Relaxed structures from a DFT study of these cases:
- an O vacancy near the interface of Al2O3 on Al0.25Ga0.75N(0001)
- an O vacancy with added 2 F near the interface of Al2O3 on Al0.25Ga0.75N(0001)

They can include metastable forms and reference structures, such as a clean host or a free molecule. Learned potentials proposed many of the starting structures, and made any amorphous part.

A periodic cell (Al71FGa56H4N75O79, charge -1), relaxed in r2SCAN:
286
Lattice="11.4785 0 0 -0.4415 11.47 0 -0.3357 -0.4538 23.5157" pbc="T T T"
N 3.502 0.895 0.029
N 5.589 3.183 0.054
N 2.538 4.006 0.128
N 10.958 4.798 0.108
N 7.854 5.5 0.072
N 0.814 10.098 0.075
N 0.365 1.688 0.201
N 8.73 2.404 0.158
N 4.72 6.295 0.205
N 6.931 8.598 0.192
N 6.543 0.17 0.322
N 1.742 7.086 0.278
N 10.051 7.847 0.328
N 3.957 9.333 0.254
N 9.122 10.929 0.343
Al 5.182 1.466 0.734
Ga 2.19 2.185 0.725
Ga 10.483 3.012 0.747
Ga 7.356 3.725 0.69
Ga 4.331 4.469 0.768
Ga 1.225 5.258 0.801
Ga 9.581 6.003 0.805
Ga 6.547 6.767 0.78
Al 3.494 7.579 0.841
Ga 2.577 10.629 0.761
Ga 10.966 11.344 0.811
Al 8.289 0.725 0.885
Ga 0.363 8.359 0.852
Ga 8.676 9.096 0.9
Al 5.672 9.841 0.859
N 5.172 1.396 2.68
N 2.153 2.171 2.704
N 10.516 2.971 2.704
N 7.399 3.729 2.693
N 4.315 4.493 2.731
N 6.522 6.801 2.737
N 3.397 7.563 2.731
N 5.66 9.897 2.748
N 2.553 10.672 2.725
N 8.238 0.687 2.765
N 1.239 5.306 2.757
N 9.613 6.016 2.763
N 0.394 8.31 2.795
N 8.725 9.094 2.819
N 10.95 11.376 2.756
Al 6.501 0.187 3.345
Al 3.443 0.935 3.34
Ga 5.638 3.196 3.323
Ga 2.547 3.977 3.343
Ga 3.868 9.368 3.347
Ga 0.366 1.702 3.358
Ga 8.736 2.479 3.356
Ga 10.95 4.748 3.378
Ga 7.831 5.505 3.356
Ga 4.751 6.286 3.35
Al 1.682 7.047 3.373
Ga 10.069 7.809 3.381
Ga 6.95 8.583 3.403
Ga 0.81 10.119 3.398
Ga 9.163 10.895 3.393
N 6.515 0.18 5.245
N 3.401 0.896 5.257
N 0.31 1.723 5.317
N 8.782 2.477 5.316
N 5.642 3.213 5.283
N 2.539 3.973 5.297
N 10.923 4.704 5.337
N 7.805 5.546 5.309
N 4.79 6.315 5.307
N 1.659 7.035 5.27
N 10.027 7.84 5.332
N 3.833 9.39 5.297
N 0.822 10.129 5.344
N 9.167 10.84 5.345
N 6.98 8.564 5.354
Ga 8.279 0.681 5.929
Ga 5.169 1.429 5.911
Ga 7.413 3.734 5.918
Ga 4.315 4.507 5.889
Ga 1.218 5.252 5.947
Ga 9.601 6.023 5.916
Al 6.524 6.808 5.908
Ga 3.424 7.584 5.912
Ga 0.341 8.328 5.935
Al 8.724 9.088 5.928
Ga 5.624 9.869 5.92
Al 2.546 10.634 5.931
Ga 11.384 -0.082 5.965
Ga 2.096 2.188 5.954
Al 10.502 2.958 5.953
N 4.264 4.494 7.828
N 6.523 6.809 7.793
N 8.731 9.101 7.819
N 2.558 10.608 7.83
N -0.068 -0.053 7.921
N 8.276 0.706 7.886
N 5.151 1.442 7.863
N 2.056 2.219 7.934
N 10.496 2.902 7.863
N 7.437 3.7 7.87
N 1.245 5.219 7.917
N 9.608 6.006 7.854
N 3.424 7.627 7.858
N 0.336 8.316 7.88
N 5.567 9.877 7.866
Ga 5.626 3.236 8.438
Ga 4.746 6.303 8.41
Ga 6.941 8.62 8.448
Ga 6.494 0.189 8.514
Ga 3.391 0.912 8.542
Al 8.745 2.447 8.466
Al 2.567 3.966 8.481
Ga 10.9 4.722 8.51
Ga 7.831 5.528 8.471
Ga 1.673 7.048 8.493
Ga 10.037 7.793 8.489
Al 3.839 9.377 8.487
Ga 0.801 10.095 8.544
Ga 9.183 10.881 8.505
Al 0.326 1.682 8.554
N 8.777 2.464 10.348
N 4.744 6.283 10.322
N 5.609 3.273 10.368
N 2.65 3.976 10.385
N 7.795 5.547 10.416
N 1.681 7.022 10.447
N 10.02 7.761 10.418
N 6.896 8.7 10.379
N 3.821 9.409 10.382
N 9.191 10.875 10.446
N 6.452 0.201 10.472
N 3.367 0.874 10.526
N 0.298 1.672 10.502
N 10.867 4.702 10.48
N 0.834 10.04 10.501
Ga 7.411 3.722 10.914
Ga 1.231 5.203 10.892
Ga 5.132 1.521 11.043
Al 10.46 2.931 11.043
Al 4.383 4.564 10.976
Ga 6.469 6.866 10.966
Ga 3.467 7.589 10.99
Ga 8.707 9.096 10.992
Al 5.554 9.911 11.024
Ga 8.27 0.68 11.075
Ga 2.08 2.226 11.079
Ga 0.307 8.238 11.094
Ga -0.086 -0.209 11.208
Ga 9.525 6.025 11.187
Al 2.521 10.579 11.18
H 8.302 0.695 12.608
O 7.388 3.39 12.749
O 4.784 4.788 12.715
O 1.195 5 12.72
O 6.493 7.343 12.733
O 5.222 9.931 12.746
O 4.803 2.079 12.849
O 3.793 7.441 12.8
O 8.954 8.89 12.805
O 10.434 2.986 12.865
O 0.105 7.733 12.897
O 1.914 2.481 12.981
O 8.937 6.076 13.004
O -0.345 10.633 12.976
O 2.485 10.714 12.994
Al 5.756 3.44 13.616
Al 8.044 7.595 13.569
Al 0.541 3.576 13.656
Al 5.212 8.32 13.722
Al 8.806 2.862 13.75
Al 3.965 5.979 13.833
Al 0.834 6.389 13.772
Al 10.444 9.038 13.925
Al 4.11 10.846 13.931
Al 3.378 2.272 13.961
Al 1.032 10.834 14.248
O 8.761 1.299 14.627
O -0.355 5.354 14.595
O 2.373 6.17 14.684
O 5.768 0.293 14.842
O 4.159 3.702 14.817
Al 9.332 5.71 14.792
O 6.902 8.56 14.773
O 3.46 0.827 14.909
O 5.053 6.776 14.938
O 0.474 9.214 14.935
O 4.174 9.337 14.895
O 9.544 7.576 14.963
O 0.496 0.672 15.07
O 6.702 2.928 15.086
O 9.047 3.958 15.064
O 9.402 10.161 15.08
Al 10.198 0.388 15.254
O 0.843 3.3 15.383
Al 7.151 1.097 15.465
O 7.496 5.852 15.49
Al 7.955 9.543 15.856
Al 6.468 7.228 16.015
F 1.841 10.647 16.086
Al 7.515 4.148 16.187
Al 4.644 0.796 16.344
Al -0.122 4.714 16.321
Al 0.592 1.874 16.54
Al 2.331 6.373 16.452
O 7.352 11.035 16.496
Al 4.373 3.924 16.58
Al 3.991 9.085 16.593
Al 1.008 9.21 16.68
O 10.352 1.249 16.776
O 9.737 5.704 16.796
O 2.496 8.11 16.773
O 0.743 6.065 16.95
Al 9.657 7.496 16.912
O 7.979 8.161 16.985
O 6.245 1.408 17.057
O 3.88 2.312 17.116
O 5.956 4.463 17.238
O 5.293 7.969 17.23
O 3.293 5.155 17.311
O 10.827 8.813 17.302
O 4.101 10.711 17.359
O -0.197 3.388 17.544
O 8.516 3.699 17.666
Al 9.654 2.38 17.945
Al 7.194 0.322 17.981
O 1.564 1.353 18.013
O 1.59 9.791 18.444
Al 9.1 5.253 18.548
O 8.529 1.132 18.69
Al 3.268 2.239 18.771
O 9.74 7.097 18.847
Al 5.084 7.599 18.948
Al 10.336 9.253 18.964
Al 1.574 -0.083 19.11
Al 5.905 4.557 19.057
O 2.129 3.609 19.209
Al 2.941 5.24 19.242
O 8.732 10.027 19.25
Al 4.131 10.595 19.239
O 5.956 10.751 19.165
O -0.591 10.959 19.189
Al 0.308 3.369 19.325
O 4.671 5.934 19.332
O 3.778 8.749 19.31
O 1.706 6.575 19.383
O 3.429 0.55 19.496
O 10.597 2.07 19.493
O 4.807 3.199 19.535
O 10.661 4.836 19.501
Al 1.958 8.381 19.528
Al 9.884 0.409 19.589
O 7.547 5.124 19.578
Al -0.167 6.578 19.679
Al 7.149 9.607 19.734
O 6.518 8.02 19.811
O 0.11 8.425 19.979
O 1.598 -0.327 21.048
O 6.717 1.989 21.232
O 0.566 3.529 21.222
O 3.054 5.046 21.183
O 4.005 10.55 21.221
O 9.317 0.537 21.314
Al 5.231 2.856 21.402
O 5.808 4.679 21.432
O 2.055 8.594 21.359
O 3.423 2.217 21.456
O 8.94 3.764 21.476
Al 7.603 5.049 21.508
O 10.825 6.286 21.455
O 7.257 9.673 21.511
Al 3.197 0.392 21.557
O 8.032 6.845 21.611
O 4.841 7.564 21.612
Al 0.487 9.525 21.633
Al 10.603 4.465 21.692
O 10.04 9.208 21.657
Al 8.339 2.039 21.773
Al 2.253 3.562 21.758
Al 4.482 5.818 21.846
Al 6.638 7.995 21.757
Al 3.682 8.929 21.895
Al 9.646 7.465 22.012
Al 8.763 10.4 22.038
H 0.027 1.208 22.695
H 6.231 -0.299 22.811
H 1.369 6.656 22.772

A periodic cell (Al71FGa56H4N75O79, charge -1), relaxed in r2SCAN:
286
Lattice="11.4785 0 0 -0.4415 11.47 0 -0.3357 -0.4538 23.5157" pbc="T T T"
N 3.509 0.91 0.029
N 5.588 3.192 0.046
N 2.542 4.014 0.092
N 10.961 4.805 0.074
N 7.857 5.511 0.078
N 0.801 10.099 0.08
N 0.363 1.692 0.194
N 8.732 2.412 0.158
N 4.731 6.309 0.236
N 6.935 8.602 0.189
N 6.545 0.177 0.319
N 1.747 7.095 0.275
N 10.053 7.847 0.316
N 3.955 9.343 0.261
N 9.115 10.93 0.33
Al 5.189 1.474 0.735
Ga 2.187 2.203 0.71
Ga 10.489 3.027 0.733
Ga 7.363 3.737 0.691
Ga 4.323 4.478 0.761
Ga 1.225 5.261 0.775
Ga 9.593 6.001 0.793
Ga 6.559 6.775 0.793
Al 3.494 7.587 0.85
Ga 0.361 8.356 0.85
Ga 2.571 10.639 0.756
Ga 10.957 11.353 0.802
Al 8.293 0.733 0.881
Ga 8.682 9.095 0.894
Al 5.677 9.847 0.856
N 5.181 1.404 2.675
N 2.158 2.181 2.692
N 10.523 2.982 2.695
N 7.407 3.736 2.693
N 4.321 4.497 2.724
N 1.246 5.312 2.74
N 6.536 6.807 2.747
N 3.404 7.57 2.735
N 5.671 9.903 2.744
N 2.558 10.681 2.718
N 10.952 11.384 2.747
N 8.248 0.694 2.761
N 9.623 6.019 2.755
N 0.399 8.313 2.792
N 8.734 9.097 2.813
Al 6.511 0.194 3.338
Al 3.449 0.946 3.328
Ga 0.37 1.712 3.347
Ga 5.647 3.205 3.319
Ga 2.551 3.987 3.334
Ga 4.761 6.291 3.345
Ga 3.877 9.375 3.338
Ga 8.747 2.486 3.353
Ga 10.96 4.755 3.373
Ga 7.848 5.511 3.361
Al 1.688 7.049 3.365
Ga 10.074 7.808 3.377
Ga 6.961 8.589 3.404
Ga 0.813 10.125 3.385
Ga 9.169 10.899 3.388
N 6.531 0.186 5.237
N 3.414 0.907 5.244
N 0.316 1.732 5.31
N 8.798 2.484 5.317
N 5.656 3.221 5.277
N 2.549 3.983 5.288
N 10.938 4.711 5.335
N 7.829 5.55 5.318
N 4.807 6.318 5.303
N 1.673 7.038 5.262
N 10.038 7.836 5.328
N 3.851 9.395 5.287
N 0.833 10.135 5.33
N 9.177 10.842 5.342
N 6.997 8.566 5.354
Ga 8.294 0.689 5.925
Ga 5.186 1.437 5.896
Ga 2.104 2.198 5.938
Ga 7.427 3.739 5.92
Ga 4.326 4.512 5.881
Ga 1.229 5.259 5.948
Ga 9.625 6.024 5.937
Al 6.541 6.808 5.908
Ga 3.439 7.586 5.901
Ga 0.352 8.33 5.916
Al 8.742 9.086 5.926
Ga 5.643 9.875 5.908
Al 2.562 10.639 5.906
Ga -0.084 -0.075 5.951
Al 10.516 2.972 5.958
N 5.174 1.451 7.846
N 4.276 4.497 7.818
N 6.547 6.804 7.795
N 3.447 7.629 7.846
N 8.76 9.092 7.819
N 2.584 10.612 7.799
N -0.056 -0.048 7.908
N 8.296 0.716 7.885
N 2.063 2.228 7.915
N 10.514 2.925 7.878
N 7.452 3.704 7.872
N 1.263 5.23 7.917
N 9.649 6.003 7.888
N 0.348 8.319 7.852
N 5.6 9.882 7.853
Ga 5.636 3.244 8.435
Ga 4.762 6.299 8.406
Ga 6.97 8.617 8.438
Ga 6.511 0.196 8.504
Ga 3.408 0.923 8.493
Al 0.334 1.689 8.539
Al 8.763 2.458 8.473
Al 2.578 3.974 8.473
Ga 7.861 5.527 8.475
Ga 1.683 7.066 8.483
Ga 10.072 7.798 8.516
Al 3.87 9.381 8.454
Ga 0.824 10.09 8.497
Ga 9.194 10.878 8.489
Ga 10.951 4.73 8.574
N 4.76 6.273 10.321
N 3.872 9.422 10.345
N 8.794 2.478 10.358
N 5.611 3.279 10.366
N 2.662 3.964 10.367
N 7.841 5.539 10.42
N 1.692 7.067 10.413
N 6.935 8.688 10.368
N 0.876 10.038 10.438
N 9.197 10.866 10.432
N 6.468 0.204 10.47
N 3.38 0.889 10.46
N 0.299 1.666 10.49
N 10.07 7.765 10.457
N 10.956 4.704 10.601
Ga 7.409 3.725 10.915
Ga 6.498 6.849 10.941
Ga 3.477 7.602 10.949
Ga 5.13 1.525 11.023
Ga 2.086 2.226 11.014
Al 4.374 4.559 10.998
Ga 1.343 5.251 10.998
Ga 8.737 9.088 11.017
Al 5.601 9.897 10.992
Ga 8.29 0.686 11.063
Al 10.474 2.922 11.091
Al 2.561 10.595 11.069
Ga -0.504 11.236 11.118
Ga 9.567 6.02 11.216
Ga 0.351 8.262 11.166
H 8.314 0.679 12.599
O 7.296 3.381 12.741
O 1.901 5.396 12.734
O 6.567 7.286 12.706
O 5.336 9.857 12.733
O 4.718 2.055 12.825
O 4.697 4.766 12.751
O 3.803 7.51 12.751
O 8.998 8.895 12.834
O -0.233 10.489 12.831
O 1.863 2.354 12.945
O 10.342 2.816 12.91
O 2.58 10.767 12.878
O 9.001 6.065 13.034
O 0.182 7.778 13.027
Al 5.638 3.446 13.623
Al 8.1 7.574 13.574
Al 3.685 5.998 13.717
Al 5.254 8.181 13.677
Al 8.659 2.832 13.775
Al 0.901 6.341 13.826
Al 4.148 10.648 13.807
Al 0.36 2.528 13.921
Al 3.318 2.143 13.964
Al 10.533 9.084 13.951
Al 1.057 11.07 14.045
O 0.127 0.862 14.473
O -0.297 5.349 14.642
O 8.565 1.266 14.664
O 5.377 0.416 14.795
Al 9.395 5.686 14.819
O 4.999 6.681 14.824
O 6.897 8.481 14.756
O 4.093 3.492 14.876
O 2.335 6.343 14.887
O 4.186 9.251 14.863
O 2.917 0.732 14.987
O 9.605 7.593 14.997
O 0.639 9.645 15.05
O 6.657 2.917 15.055
O 9.028 3.931 15.056
O 9.386 10.167 15.099
Al 10.038 0.413 15.222
Al 6.898 1.077 15.412
O 0.85 3.108 15.52
O 7.483 5.829 15.488
Al 7.915 9.499 15.838
Al 6.372 7.141 15.943
Al 7.463 4.14 16.163
Al -0.104 4.661 16.331
O 7.106 10.966 16.349
Al 4.34 0.778 16.361
Al 4.228 3.892 16.617
Al 2.214 6.468 16.614
Al 3.924 9.017 16.552
F 1.196 0.002 16.793
O 10.364 1.212 16.752
O 9.708 5.685 16.797
O 2.338 8.251 16.849
Al 0.905 9.532 16.827
Al 0.593 1.829 16.867
Al 9.646 7.496 16.93
O 6.007 1.34 17.011
O 7.968 8.164 16.994
O 0.672 5.986 17.131
O 3.629 2.289 17.222
O 5.867 4.41 17.205
O 5.218 7.905 17.182
O 10.792 8.863 17.335
O 3.853 10.664 17.275
O 3.245 5.205 17.354
O -0.282 3.364 17.589
O 8.436 3.683 17.644
Al 7.034 0.264 17.873
Al 9.547 2.352 17.91
O 8.419 1.033 18.525
Al 9.099 5.221 18.546
O 1.314 1.647 18.598
O 1.583 9.915 18.559
O 9.739 7.088 18.847
Al 5.066 7.589 18.927
Al 3.283 2.317 18.999
Al 5.903 4.556 19.021
Al 10.261 9.232 19.016
O 5.827 10.69 19.065
O 8.647 10.018 19.231
Al 3.996 10.561 19.197
Al 1.469 -0.015 19.293
Al 2.942 5.314 19.288
O 4.685 5.929 19.339
O 3.744 8.722 19.284
O -0.679 10.956 19.281
Al 0.309 3.193 19.353
O 2.157 3.73 19.355
O 1.721 6.628 19.399
O 3.398 0.553 19.5
O 10.348 2.088 19.507
O 10.649 4.792 19.548
Al 1.925 8.414 19.542
Al 9.744 0.386 19.559
O 4.85 3.2 19.562
O 7.532 5.117 19.565
Al -0.155 6.546 19.638
Al 7.06 9.624 19.719
O 6.49 8.016 19.794
O 0.094 8.43 19.974
O 1.564 -0.296 21.133
O 6.711 1.981 21.238
O 0.521 3.409 21.238
O 3.039 5.12 21.243
O 3.969 10.539 21.205
O 9.225 0.516 21.293
O 3.413 2.232 21.396
Al 5.252 2.876 21.442
O 10.842 6.289 21.439
O 2.034 8.62 21.369
O 8.908 3.776 21.486
O 5.802 4.694 21.469
Al 7.591 5.058 21.509
O 7.194 9.688 21.495
Al 3.201 0.395 21.579
Al 10.591 4.454 21.619
O 8.024 6.851 21.597
O 4.83 7.576 21.62
O 10.001 9.202 21.634
Al 2.23 3.593 21.698
Al 0.458 9.523 21.652
Al 8.332 2.05 21.774
Al 6.625 7.996 21.751
Al 4.487 5.836 21.888
Al 3.666 8.931 21.906
Al 9.648 7.449 21.997
Al 8.717 10.389 22.026
H 0.034 1.222 22.688
H 6.236 -0.29 22.808
H 1.38 6.667 22.769

A periodic cell (Al71FGa56H4N75O79, charge -1), relaxed in r2SCAN:
286
Lattice="11.4785 0 0 -0.4415 11.47 0 -0.3357 -0.4538 23.5157" pbc="T T T"
N 3.515 0.897 0.001
N 5.593 3.183 0.05
N 2.557 4.007 0.089
N 10.962 4.798 0.093
N 7.862 5.503 0.091
N 0.813 10.078 0.093
N 0.371 1.681 0.191
N 8.742 2.404 0.163
N 6.939 8.597 0.201
N 6.549 0.165 0.325
N 4.736 6.302 0.256
N 1.75 7.08 0.289
N 10.056 7.837 0.333
N 3.957 9.323 0.284
N 9.124 10.924 0.342
Al 5.187 1.462 0.722
Ga 2.201 2.192 0.687
Ga 10.497 3.016 0.736
Ga 7.366 3.725 0.689
Ga 4.33 4.467 0.765
Ga 1.234 5.245 0.776
Ga 9.595 5.991 0.806
Ga 6.563 6.769 0.801
Ga 2.579 10.635 0.753
Ga 10.969 11.341 0.803
Al 8.295 0.725 0.881
Al 3.494 7.573 0.868
Ga 0.367 8.342 0.863
Ga 8.685 9.09 0.902
Al 5.677 9.838 0.865
N 5.175 1.395 2.673
N 2.158 2.172 2.683
N 10.522 2.972 2.7
N 7.402 3.728 2.694
N 4.318 4.49 2.732
N 1.244 5.302 2.747
N 2.556 10.674 2.723
N 8.243 0.685 2.763
N 9.619 6.012 2.769
N 6.531 6.802 2.757
N 3.399 7.561 2.753
N 0.397 8.303 2.805
N 8.731 9.091 2.823
N 5.666 9.894 2.755
N 10.953 11.374 2.751
Al 6.504 0.187 3.338
Al 3.444 0.938 3.326
Ga 0.373 1.702 3.34
Ga 8.741 2.478 3.347
Ga 5.641 3.194 3.316
Ga 2.548 3.975 3.332
Ga 3.871 9.368 3.346
Ga 10.958 4.746 3.372
Ga 7.839 5.502 3.359
Ga 4.756 6.283 3.353
Al 1.684 7.039 3.376
Ga 10.072 7.804 3.382
Ga 6.957 8.583 3.409
Ga 0.813 10.116 3.389
Ga 9.167 10.894 3.387
N 6.516 0.18 5.24
N 3.401 0.899 5.248
N 0.31 1.723 5.305
N 8.781 2.477 5.311
N 5.641 3.215 5.278
N 2.539 3.976 5.291
N 10.926 4.705 5.338
N 7.809 5.544 5.316
N 4.793 6.314 5.314
N 1.662 7.032 5.276
N 10.031 7.837 5.334
N 3.837 9.388 5.301
N 0.824 10.126 5.339
N 9.168 10.838 5.344
N 6.986 8.562 5.362
Ga 11.387 -0.082 5.949
Ga 8.281 0.68 5.918
Ga 5.17 1.431 5.896
Ga 2.093 2.192 5.936
Al 10.501 2.957 5.94
Ga 7.41 3.733 5.913
Ga 4.314 4.507 5.884
Ga 1.219 5.253 5.946
Ga 9.604 6.024 5.917
Al 6.527 6.805 5.91
Ga 3.426 7.581 5.914
Ga 0.344 8.325 5.93
Al 8.732 9.084 5.927
Ga 5.629 9.869 5.913
Al 2.549 10.633 5.917
N 5.149 1.448 7.848
N 4.258 4.497 7.825
N 6.524 6.806 7.8
N 8.745 9.091 7.823
N 2.563 10.608 7.817
N -0.066 -0.053 7.909
N 8.274 0.704 7.878
N 2.046 2.229 7.917
N 10.486 2.903 7.852
N 7.426 3.7 7.868
N 1.241 5.227 7.923
N 9.609 6.011 7.861
N 3.425 7.623 7.87
N 0.339 8.313 7.879
N 5.577 9.876 7.862
Ga 5.613 3.239 8.437
Ga 4.748 6.296 8.416
Ga 6.954 8.617 8.439
Ga 6.489 0.195 8.498
Ga 3.385 0.923 8.503
Al 0.317 1.687 8.532
Al 8.734 2.448 8.454
Al 2.561 3.971 8.473
Ga 10.896 4.718 8.5
Ga 7.833 5.522 8.467
Ga 1.669 7.055 8.505
Ga 10.051 7.79 8.509
Al 3.848 9.38 8.469
Ga 0.803 10.092 8.522
Ga 9.185 10.878 8.486
N 8.747 2.466 10.336
N 4.752 6.274 10.339
N 5.574 3.278 10.372
N 2.632 3.985 10.379
N 7.801 5.534 10.416
N 6.922 8.695 10.374
N 3.843 9.418 10.368
N 9.195 10.869 10.426
N 6.437 0.209 10.46
N 3.348 0.893 10.469
N 0.276 1.678 10.478
N 10.859 4.692 10.468
N 1.679 7.034 10.479
N 10.052 7.753 10.457
N 0.845 10.042 10.479
Ga 7.376 3.715 10.913
Ga 1.216 5.205 10.883
Ga 8.265 0.677 11.044
Ga 5.097 1.522 11.034
Ga 2.06 2.232 11.048
Al 10.427 2.926 11.032
Al 4.352 4.561 11
Ga 6.491 6.861 10.956
Ga 3.481 7.6 10.971
Ga 8.733 9.097 11.005
Al 5.583 9.909 10.988
Al 2.536 10.605 11.107
Ga -0.08 -0.198 11.154
Ga 9.528 6.001 11.187
Ga 0.326 8.264 11.158
H 8.321 0.65 12.57
O 7.265 3.373 12.741
O 1.128 5.002 12.708
O 6.597 7.318 12.723
O 5.341 9.902 12.731
O 4.674 2.049 12.838
O 10.337 2.993 12.846
O 4.663 4.758 12.777
O 3.866 7.489 12.772
O 9.045 8.927 12.822
O 1.834 2.448 12.942
O -0.259 10.639 12.919
O 2.572 10.801 12.905
O 9.002 6.075 13.024
O 0.215 7.864 13.056
Al 0.456 3.567 13.633
Al 8.155 7.609 13.57
Al 8.682 2.856 13.734
Al 5.621 3.391 13.652
Al 5.329 8.274 13.696
Al 3.947 6.056 13.814
Al 0.797 6.36 13.797
Al 4.141 10.697 13.818
Al 3.251 2.178 13.987
Al 10.55 9.175 13.955
Al 1.49 -0.265 14.149
O 8.529 1.258 14.546
O -0.374 5.303 14.607
O 2.369 6.203 14.655
O 5.374 0.436 14.823
O 0.209 0.898 14.756
Al 9.334 5.67 14.843
O 6.955 8.53 14.753
O 4.098 3.48 14.912
O 5.093 6.766 14.908
O 4.239 9.282 14.854
O 2.917 0.761 15.016
O 9.607 7.579 14.997
Al 10.008 0.447 15.146
O 6.637 2.915 15.078
O 8.984 3.92 15.054
O 0.677 9.732 15.129
O 9.407 10.184 15.091
O 0.879 3.341 15.34
Al 6.903 1.087 15.413
O 7.506 5.833 15.549
Al 7.957 9.535 15.854
Al 6.492 7.218 16.017
Al 7.452 4.117 16.194
Al 0.433 1.872 16.316
Al 4.338 0.796 16.424
Al -0.077 4.686 16.363
Al 2.32 6.413 16.428
O 7.147 10.996 16.352
Al 4.003 9.037 16.547
O 10.201 1.299 16.656
Al 4.242 3.827 16.677
O 2.451 8.173 16.709
O 9.758 5.653 16.804
Al 0.97 9.269 16.807
O 0.724 6.115 16.893
Al 9.663 7.458 16.939
O 6.032 1.347 17.03
O 7.984 8.159 16.982
F 1.309 0.572 17.142
O 5.885 4.37 17.238
O 5.293 7.957 17.21
O 3.622 2.267 17.315
O 3.294 5.227 17.271
O 10.803 8.805 17.316
O 3.904 10.653 17.285
O -0.105 3.269 17.526
O 8.475 3.69 17.655
Al 7.071 0.281 17.889
Al 9.573 2.353 17.923
O 1.551 9.851 18.44
O 8.439 1.036 18.574
Al 9.116 5.203 18.571
O 9.741 7.07 18.839
Al 5.087 7.597 18.938
Al 5.91 4.543 19.048
Al 10.304 9.258 18.991
Al 3.23 2.296 19.141
O 5.896 10.664 19.061
Al 1.494 -0.028 19.229
O 8.689 9.998 19.228
Al 4.098 10.531 19.22
O -0.658 10.969 19.219
O 2.191 3.846 19.291
Al 2.949 5.384 19.251
O 4.694 5.936 19.309
O 1.687 6.652 19.326
O 3.741 8.714 19.264
O 1.482 1.693 19.353
Al 0.406 3.136 19.368
O 3.529 0.47 19.517
O 10.367 2.117 19.497
O 10.69 4.792 19.481
Al 9.791 0.407 19.57
O 4.88 3.193 19.598
O 7.544 5.112 19.58
Al 1.928 8.418 19.553
Al -0.166 6.544 19.663
Al 7.114 9.604 19.729
O 6.509 8.009 19.811
O 0.096 8.439 19.985
O 1.191 11.023 21.089
O 3.041 5.159 21.247
O 4.032 10.478 21.243
O 9.273 0.514 21.305
O 6.734 1.972 21.26
O 0.543 3.486 21.257
O 3.429 2.233 21.367
Al 5.269 2.867 21.434
O 10.822 6.281 21.437
O 2.055 8.525 21.383
Al 3.221 0.351 21.507
O 8.925 3.778 21.49
O 5.812 4.7 21.482
Al 7.6 5.055 21.52
O 7.232 9.678 21.504
Al 10.603 4.453 21.64
O 8.027 6.846 21.614
O 4.849 7.56 21.627
Al 2.249 3.612 21.682
O 10.02 9.188 21.664
Al 0.483 9.47 21.666
Al 8.357 2.044 21.776
Al 6.634 7.995 21.763
Al 4.494 5.829 21.91
Al 3.672 8.894 21.933
Al 9.644 7.447 22.016
Al 8.748 10.386 22.037
H 0.034 1.212 22.684
H 6.234 -0.313 22.814
H 1.401 6.658 22.783
